Relaxed surfaces of Hf3HgN (Cmcm)

Miller indices refer to the conventional cell with roughly a = 3.3 Å, b = 11.8 Å, c = 9.0 Å. A slab's termination, or an adsorbate's site, needn't be the most stable one. Unless it was free, the lattice is the bulk crystal's, which may come from another functional.

A (010) slab with Hg2 beyond the crystal's formula (Hf12Hg6N4), relaxed in r2SCAN:
22
Lattice="3.3329 0 0 0 9.0051 0 0 0 26.6616" pbc="T T F"
Hg 0 6.754 7.247
Hg 1.666 2.251 7.656
Hf 1.666 5.019 9.026
Hf 1.666 8.489 9.026
Hf 0 2.251 9.991
N 0 4.541 10.409
N 0 8.967 10.409
Hf 0 6.754 10.993
Hf 1.666 0.357 11.84
Hf 1.666 4.145 11.84
Hg 0 2.251 13.29
Hg 1.666 6.754 13.372
Hf 0 4.86 14.821
Hf 0 8.648 14.821
Hf 1.666 2.251 15.669
N 1.666 0.038 16.253
N 1.666 4.465 16.253
Hf 1.666 6.754 16.671
Hf 0 0.516 17.636
Hf 0 3.986 17.636
Hg 0 6.754 19.006
Hg 1.666 2.251 19.415

A (010) slab with Hf6Hg6 beyond the crystal's formula (Hf24Hg12N6), relaxed in r2SCAN:
42
Lattice="3.3329 0 0 0 18.0102 0 0 0 26.6616" pbc="T T F"
Hg 0 15.664 7.132
Hg 0 6.728 7.26
Hg 1.666 2.236 7.615
Hg 1.666 11.208 7.645
Hf 1.666 17.411 8.913
Hf 1.666 5.059 9.044
Hf 1.666 13.992 8.999
Hf 1.666 8.503 9.077
Hf 0 2.28 9.972
Hf 0 11.258 9.984
N 0 4.56 10.434
N 0 8.983 10.443
N 0 13.571 10.383
Hf 0 15.854 10.91
Hf 0 6.772 11.035
Hf 1.666 0.361 11.819
Hf 1.666 13.189 11.809
Hf 1.666 4.177 11.853
Hf 1.666 9.374 11.89
Hg 0 2.248 13.252
Hg 0 11.306 13.303
Hg 1.666 6.758 13.41
Hg 1.666 15.709 13.359
Hf 0 4.828 14.808
Hf 0 8.645 14.842
Hf 0 17.642 14.771
Hf 0 13.826 14.853
Hf 1.666 2.234 15.627
Hf 1.666 11.161 15.751
N 1.666 0.022 16.219
N 1.666 4.445 16.228
N 1.666 13.445 16.278
Hf 1.666 6.725 16.69
Hf 1.666 15.757 16.678
Hf 0 0.502 17.585
Hf 0 3.946 17.618
Hf 0 9.604 17.748
Hf 0 13.023 17.663
Hg 0 6.769 19.047
Hg 0 15.807 19.017
Hg 1.666 2.277 19.402
Hg 1.666 11.352 19.53

A (010) slab with Hg2 beyond the crystal's formula (Hf24Hg10N8), relaxed in r2SCAN:
42
Lattice="3.3329 0 0 0 18.0102 0 0 0 26.6616" pbc="T T F"
Hg 0 6.88 7.214
Hg 0 15.63 7.193
Hg 1.666 2.267 7.655
Hf 1.666 5.069 9.048
Hf 1.666 14.009 9.02
Hf 1.666 17.459 9.013
Hf 1.666 8.484 9.055
Hf 0 11.25 9.883
Hf 0 2.257 9.978
N 0 4.561 10.415
N 0 8.997 10.445
N 0 13.509 10.416
N 0 17.956 10.385
Hf 0 6.782 11.024
Hf 0 15.729 10.973
Hf 1.666 0.342 11.815
Hf 1.666 4.155 11.844
Hf 1.666 9.414 11.845
Hf 1.666 13.105 11.819
Hg 0 2.233 13.268
Hg 0 11.274 13.328
Hg 1.666 15.741 13.334
Hg 1.666 6.772 13.393
Hf 0 4.85 14.818
Hf 0 8.663 14.846
Hf 0 13.91 14.843
Hf 0 17.602 14.817
Hf 1.666 2.223 15.638
Hf 1.666 11.286 15.688
N 1.666 0.008 16.216
N 1.666 4.444 16.247
N 1.666 13.506 16.245
N 1.666 9.059 16.277
Hf 1.666 6.748 16.683
Hf 1.666 15.765 16.778
Hf 0 0.521 17.607
Hf 0 3.936 17.614
Hf 0 9.557 17.649
Hf 0 13.006 17.642
Hg 0 6.739 19.006
Hg 1.666 2.125 19.447
Hg 1.666 11.385 19.469
